Relaxed structures from a DFT study of Al at the Σ5 (310)[001] symmetric tilt grain boundary in fcc Ir

They can include metastable forms and reference structures, such as a clean host or a free molecule. Learned potentials proposed many of the starting structures, and made any amorphous part.

A slab (AlIr175), relaxed in r2SCAN with the first 24 atoms held:
176
Lattice="7.69 6.0794 0 -7.69 6.0794 0 0 0 39.18" pbc="T T F"
Ir -0.961 1.838 17.777
Ir -4.806 7.916 17.777
Ir -0.96 7.917 17.777
Ir 2.884 7.917 17.777
Ir -2.883 3.642 18.5
Ir 0.962 3.641 18.5
Ir -2.883 9.721 18.5
Ir 0.962 9.721 18.5
Ir -4.806 5.579 18.999
Ir -0.961 5.579 18.999
Ir 2.884 5.579 18.999
Ir 6.73 5.579 18.999
Ir -0.961 2.539 20.18
Ir 2.884 2.539 20.18
Ir -0.96 8.618 20.18
Ir 2.884 8.618 20.18
Ir -6.728 6.681 20.678
Ir -2.883 6.681 20.678
Ir 0.962 6.681 20.678
Ir 4.807 6.681 20.678
Ir -4.806 4.878 21.401
Ir -0.961 4.878 21.401
Ir 2.884 4.877 21.401
Ir -0.96 10.957 21.401
Ir -2.888 3.673 6.489
Ir 0.957 3.673 6.489
Ir -2.888 9.753 6.489
Ir 0.957 9.753 6.489
Ir -4.81 5.446 7.029
Ir -0.965 5.446 7.029
Ir 2.88 5.446 7.029
Ir 6.725 5.446 7.029
Ir 0.959 1.215 7.559
Ir -2.886 7.294 7.559
Ir 0.959 7.294 7.559
Ir 4.804 7.294 7.559
Ir -0.965 3.027 8.088
Ir 2.88 3.027 8.088
Ir -0.965 9.107 8.088
Ir 2.88 9.107 8.088
Ir -2.885 4.901 8.759
Ir 0.96 4.901 8.759
Ir 4.805 4.901 8.759
Ir 0.96 10.98 8.759
Ir -4.807 6.737 9.355
Ir -0.962 6.737 9.355
Ir 2.883 6.737 9.355
Ir 6.728 6.737 9.355
Ir -2.885 2.441 9.96
Ir 0.96 2.441 9.96
Ir -2.885 8.52 9.96
Ir 0.96 8.52 9.96
Ir -4.807 4.263 10.563
Ir -0.962 4.263 10.563
Ir 2.883 4.263 10.563
Ir -0.962 10.342 10.563
Ir -6.73 6.093 11.166
Ir -2.885 6.093 11.166
Ir 0.96 6.093 11.166
Ir 4.805 6.093 11.166
Ir -0.963 1.834 11.796
Ir -4.808 7.913 11.796
Ir -0.963 7.913 11.796
Ir 2.882 7.913 11.796
Ir -2.885 3.656 12.393
Ir 0.96 3.656 12.393
Ir -2.885 9.735 12.393
Ir 0.96 9.735 12.393
Ir -4.806 5.467 12.983
Ir -0.961 5.467 12.983
Ir 2.884 5.467 12.983
Ir 6.728 5.467 12.983
Ir 0.96 1.23 13.616
Ir -2.885 7.31 13.616
Ir 0.96 7.31 13.616
Ir 4.805 7.31 13.616
Ir -0.962 3.045 14.23
Ir 2.883 3.045 14.23
Ir -0.962 9.124 14.23
Ir 2.883 9.124 14.23
Ir -2.885 4.873 14.826
Ir 0.96 4.873 14.826
Ir 4.805 4.872 14.826
Ir 0.96 10.952 14.826
Ir -4.806 6.686 15.398
Ir -0.961 6.686 15.398
Ir 2.884 6.686 15.398
Ir 6.729 6.686 15.398
Ir -2.884 2.423 16.051
Ir 0.961 2.423 16.051
Ir -2.884 8.502 16.051
Ir 0.961 8.502 16.051
Ir -4.806 4.273 16.672
Ir -0.96 4.273 16.672
Ir 2.884 4.273 16.672
Ir -0.96 10.353 16.672
Ir -6.729 6.067 17.274
Ir -2.884 6.066 17.274
Ir 0.961 6.066 17.274
Ir 4.806 6.066 17.275
Ir -2.884 3.026 21.91
Ir 0.961 3.028 21.905
Ir -2.883 9.105 21.903
Ir 0.961 9.108 21.904
Ir -0.959 1.234 22.504
Ir -4.806 7.314 22.506
Ir -0.96 7.313 22.507
Ir 2.882 7.313 22.504
Ir -6.729 5.463 23.127
Ir -2.885 5.465 23.127
Ir 0.96 5.462 23.127
Ir 4.806 5.463 23.126
Ir -0.963 3.646 23.78
Ir 2.883 3.647 23.781
Ir -0.961 9.727 23.781
Ir 2.885 9.726 23.779
Ir 0.96 1.833 24.351
Ir -2.885 7.914 24.352
Ir 0.961 7.912 24.351
Ir 4.805 7.911 24.363
Ir -4.808 6.086 24.948
Ir -0.961 6.086 24.949
Ir 2.884 6.085 24.947
Ir 6.727 6.086 24.947
Ir -2.885 4.27 25.561
Ir 0.959 4.272 25.56
Ir 4.805 4.27 25.563
Ir 0.961 10.351 25.56
Ir -0.952 2.434 26.201
Ir 2.882 2.428 26.196
Ir -0.961 8.508 26.196
Ir 2.874 8.513 26.201
Ir -6.735 6.692 26.785
Ir -2.886 6.697 26.785
Ir 0.964 6.692 26.785
Ir 4.805 6.705 26.771
Ir -4.809 4.875 27.38
Ir -0.962 4.875 27.38
Ir 2.886 4.873 27.387
Ir -0.968 10.952 27.386
Ir -2.886 3.063 28.021
Ir 0.955 3.052 28.005
Ir -2.886 9.13 28.022
Ir 0.965 9.132 28.004
Ir -0.963 1.224 28.614
Ir -4.81 7.298 28.612
Ir -0.96 7.298 28.612
Ir 2.882 7.303 28.615
Ir -6.739 5.482 29.219
Ir -2.886 5.485 29.22
Ir 0.968 5.482 29.219
Ir 4.805 5.47 29.209
Ir -0.957 3.7 29.826
Ir 2.89 3.688 29.827
Ir -0.972 9.768 29.827
Ir 2.875 9.779 29.825
Ir 0.969 1.863 30.416
Ir -2.885 7.935 30.414
Ir 0.947 7.942 30.415
Ir 4.804 7.927 30.429
Ir -4.818 6.062 31.092
Ir -0.956 6.062 31.09
Ir 2.9 6.07 31.058
Ir 6.707 6.071 31.059
Ir -2.887 4.253 31.614
Ir 0.984 4.252 31.619
Ir 0.934 10.332 31.619
Al 4.805 4.31 31.783
Ir -0.948 2.4 32.146
Ir 2.864 8.48 32.145
Ir 2.882 2.398 32.156
Ir -0.967 8.477 32.157
Ir -6.755 6.69 32.685
Ir -2.887 6.719 32.68
Ir 0.98 6.69 32.684
Ir 4.801 6.741 32.722

A slab (Ir176), relaxed in r2SCAN with the first 24 atoms held:
176
Lattice="7.69 6.0794 0 -7.69 6.0794 0 0 0 39.18" pbc="T T F"
Ir -0.961 1.838 17.777
Ir -4.806 7.916 17.777
Ir -0.96 7.917 17.777
Ir 2.884 7.917 17.777
Ir -2.883 3.642 18.5
Ir 0.962 3.641 18.5
Ir -2.883 9.721 18.5
Ir 0.962 9.721 18.5
Ir -4.806 5.579 18.999
Ir -0.961 5.579 18.999
Ir 2.884 5.579 18.999
Ir 6.73 5.579 18.999
Ir -0.961 2.539 20.18
Ir 2.884 2.539 20.18
Ir -0.96 8.618 20.18
Ir 2.884 8.618 20.18
Ir -6.728 6.681 20.678
Ir -2.883 6.681 20.678
Ir 0.962 6.681 20.678
Ir 4.807 6.681 20.678
Ir -4.806 4.878 21.401
Ir -0.961 4.878 21.401
Ir 2.884 4.877 21.401
Ir -0.96 10.957 21.401
Ir -2.888 3.672 6.49
Ir 0.957 3.672 6.49
Ir -2.888 9.752 6.49
Ir 0.957 9.752 6.49
Ir -4.81 5.446 7.03
Ir -0.965 5.446 7.03
Ir 2.88 5.446 7.03
Ir 6.725 5.446 7.03
Ir 0.959 1.214 7.56
Ir -2.886 7.294 7.56
Ir 0.959 7.294 7.56
Ir 4.804 7.294 7.56
Ir -0.965 3.027 8.089
Ir 2.88 3.027 8.089
Ir -0.965 9.106 8.089
Ir 2.88 9.106 8.089
Ir -2.885 4.9 8.76
Ir 0.96 4.9 8.76
Ir 4.805 4.9 8.76
Ir 0.96 10.979 8.76
Ir -4.807 6.737 9.355
Ir -0.962 6.737 9.355
Ir 2.883 6.737 9.355
Ir 6.728 6.737 9.355
Ir -2.885 2.44 9.961
Ir 0.96 2.44 9.961
Ir -2.885 8.52 9.961
Ir 0.96 8.52 9.961
Ir -4.807 4.262 10.563
Ir -0.962 4.262 10.563
Ir 2.883 4.262 10.563
Ir -0.962 10.342 10.563
Ir -6.73 6.092 11.166
Ir -2.885 6.092 11.166
Ir 0.96 6.092 11.166
Ir 4.805 6.092 11.166
Ir -0.963 1.833 11.796
Ir -4.808 7.913 11.796
Ir -0.963 7.913 11.796
Ir 2.882 7.913 11.796
Ir -2.885 3.655 12.393
Ir 0.96 3.655 12.393
Ir -2.885 9.735 12.393
Ir 0.96 9.735 12.393
Ir -4.807 5.466 12.983
Ir -0.962 5.466 12.983
Ir 2.883 5.466 12.983
Ir 6.728 5.466 12.983
Ir 0.96 1.23 13.616
Ir -2.885 7.309 13.616
Ir 0.96 7.309 13.616
Ir 4.805 7.309 13.616
Ir -0.962 3.044 14.23
Ir 2.883 3.044 14.23
Ir -0.962 9.124 14.23
Ir 2.883 9.124 14.23
Ir -2.885 4.872 14.826
Ir 0.96 4.872 14.826
Ir 4.805 4.872 14.826
Ir 0.96 10.952 14.826
Ir -4.806 6.686 15.397
Ir -0.961 6.686 15.397
Ir 2.884 6.686 15.398
Ir 6.729 6.686 15.397
Ir -2.884 2.422 16.051
Ir 0.961 2.422 16.051
Ir -2.884 8.502 16.051
Ir 0.961 8.502 16.051
Ir -4.806 4.273 16.672
Ir -0.961 4.273 16.672
Ir 2.884 4.273 16.672
Ir -0.961 10.353 16.672
Ir -6.729 6.066 17.274
Ir -2.884 6.066 17.275
Ir 0.961 6.066 17.274
Ir 4.806 6.066 17.275
Ir -2.884 3.026 21.904
Ir 0.961 3.026 21.904
Ir -2.884 9.106 21.904
Ir 0.962 9.106 21.904
Ir -0.961 1.233 22.507
Ir -4.806 7.313 22.507
Ir -0.961 7.313 22.507
Ir 2.884 7.312 22.507
Ir -6.729 5.462 23.128
Ir -2.884 5.462 23.127
Ir 0.961 5.462 23.127
Ir 4.806 5.462 23.127
Ir -0.961 3.646 23.781
Ir 2.884 3.646 23.781
Ir -0.961 9.725 23.781
Ir 2.884 9.725 23.781
Ir 0.96 1.832 24.352
Ir -2.885 7.912 24.352
Ir 0.96 7.912 24.352
Ir 4.805 7.912 24.352
Ir -4.807 6.084 24.948
Ir -0.962 6.084 24.948
Ir 2.883 6.084 24.948
Ir 6.728 6.084 24.948
Ir -2.885 4.27 25.563
Ir 0.96 4.269 25.563
Ir 4.805 4.269 25.563
Ir 0.96 10.349 25.563
Ir -0.961 2.426 26.195
Ir 2.884 2.426 26.195
Ir -0.961 8.506 26.195
Ir 2.884 8.506 26.195
Ir -6.73 6.695 26.785
Ir -2.885 6.695 26.785
Ir 0.96 6.695 26.785
Ir 4.805 6.695 26.785
Ir -4.808 4.873 27.382
Ir -0.963 4.873 27.383
Ir 2.882 4.873 27.383
Ir -0.963 10.952 27.383
Ir -2.885 3.052 28.012
Ir 0.96 3.052 28.012
Ir -2.885 9.132 28.012
Ir 0.96 9.132 28.012
Ir -0.962 1.222 28.615
Ir -4.807 7.302 28.615
Ir -0.963 7.302 28.615
Ir 2.883 7.302 28.615
Ir -6.73 5.479 29.217
Ir -2.885 5.479 29.217
Ir 0.96 5.479 29.217
Ir 4.805 5.479 29.218
Ir -0.962 3.696 29.823
Ir 2.883 3.696 29.823
Ir -0.962 9.776 29.823
Ir 2.883 9.776 29.823
Ir 0.96 1.86 30.419
Ir -2.885 7.939 30.419
Ir 0.959 7.939 30.419
Ir 4.805 7.939 30.418
Ir -4.81 6.066 31.089
Ir -0.965 6.066 31.089
Ir 2.881 6.066 31.089
Ir 6.725 6.066 31.089
Ir -2.886 4.253 31.618
Ir 0.959 4.254 31.619
Ir 4.804 4.253 31.619
Ir 0.959 10.333 31.619
Ir -0.964 2.406 32.148
Ir 2.88 2.405 32.149
Ir -0.965 8.485 32.149
Ir 2.88 8.485 32.148
Ir -6.732 6.712 32.688
Ir -2.888 6.71 32.687
Ir 0.957 6.712 32.688
Ir 4.802 6.711 32.688
